Relaxed structures: Fm-3m MgO(100) on P4/nmm LaSF(001)

2 cells of MgO(100) on 1 of LaSF(001), with [010] along [100]; the film is strained by −3.5% and −3.5% in the plane and +2.2% along its normal. The learned potential PET-MAD placed the film on the substrate, for up to three pairs of terminations. DFT then relaxed up to 6 Å on each side of the interface, with the rest of the substrate held and the rest of the film rigid, and the same atoms of each slab alone.

The interface (6 F, 6 La, 18 Mg, 18 O and 6 S atoms), relaxed in r2SCAN+rVV10:
54
Lattice="4.0386 0 0 0 4.0386 0 0 0 53.76" pbc="T T F"
S 2.022 0.001 7.405
La 0.004 2.014 8.301
F 2.022 2.016 9.916
F 0.006 4.034 9.918
La 2.022 4.037 11.522
S 0 2.019 12.346
S 2.019 0 14.451
La 0 2.019 15.273
F 0 0 16.865
F 2.019 2.019 16.865
La 2.019 0 18.456
S 0 2.019 19.278
S 2.019 0 21.384
La 4.037 2.014 22.205
F 2.016 2.014 23.789
F 4.037 4.023 23.789
La 2.019 4.034 25.383
S 4.032 1.986 26.24
O 1.952 1.672 29.212
Mg 3.97 1.684 29.154
O 3.968 3.704 29.229
Mg 1.949 3.692 29.335
Mg 1.95 1.675 31.395
O 3.969 1.678 31.395
O 1.949 3.694 31.402
Mg 3.969 3.697 31.392
O 1.949 1.674 33.545
Mg 3.969 1.675 33.541
O 3.969 3.694 33.545
Mg 1.949 3.693 33.55
Mg 1.949 1.673 35.694
O 3.968 1.673 35.694
O 1.949 3.693 35.694
Mg 3.968 3.693 35.694
O 1.949 1.673 37.834
Mg 3.968 1.673 37.834
Mg 1.949 3.693 37.834
O 3.968 3.693 37.834
Mg 1.949 1.673 39.973
O 3.968 1.673 39.973
O 1.949 3.693 39.973
Mg 3.968 3.693 39.973
O 1.948 1.672 42.095
Mg 3.968 1.672 42.116
Mg 1.948 3.691 42.116
O 3.967 3.692 42.095
O 3.966 1.671 44.231
O 1.947 3.69 44.231
Mg 1.948 1.671 44.251
Mg 3.967 3.69 44.251
O 1.948 1.67 46.393
Mg 3.967 1.67 46.384
Mg 1.948 3.689 46.384
O 3.967 3.689 46.393

The strained slab of Fm-3m MgO(100) alone (18 Mg and 18 O atoms), relaxed in r2SCAN+rVV10:
36
Lattice="4.0386 0 0 0 4.0386 0 0 0 30.24" pbc="T T F"
O 1.948 1.659 6.514
O 3.967 3.678 6.514
Mg 3.967 1.659 6.55
Mg 1.948 3.678 6.55
Mg 1.948 1.659 8.681
O 3.967 1.659 8.687
O 1.948 3.678 8.687
Mg 3.967 3.678 8.681
O 1.948 1.659 10.833
Mg 3.967 1.659 10.833
Mg 1.948 3.678 10.833
O 3.967 3.678 10.833
Mg 1.948 1.659 12.981
O 3.967 1.659 12.981
O 1.948 3.679 12.981
Mg 3.967 3.679 12.981
O 1.948 1.659 15.12
Mg 3.967 1.659 15.12
Mg 1.948 3.679 15.12
O 3.967 3.679 15.12
Mg 1.948 1.659 17.26
O 3.967 1.659 17.26
O 1.948 3.679 17.26
Mg 3.967 3.679 17.26
O 1.947 1.658 19.382
Mg 3.966 1.658 19.403
Mg 1.947 3.677 19.403
O 3.966 3.677 19.382
Mg 1.946 1.657 21.537
O 3.965 1.657 21.517
O 1.946 3.676 21.517
Mg 3.966 3.676 21.537
O 1.946 1.656 23.679
Mg 3.966 1.656 23.67
Mg 1.946 3.675 23.67
O 3.966 3.675 23.679
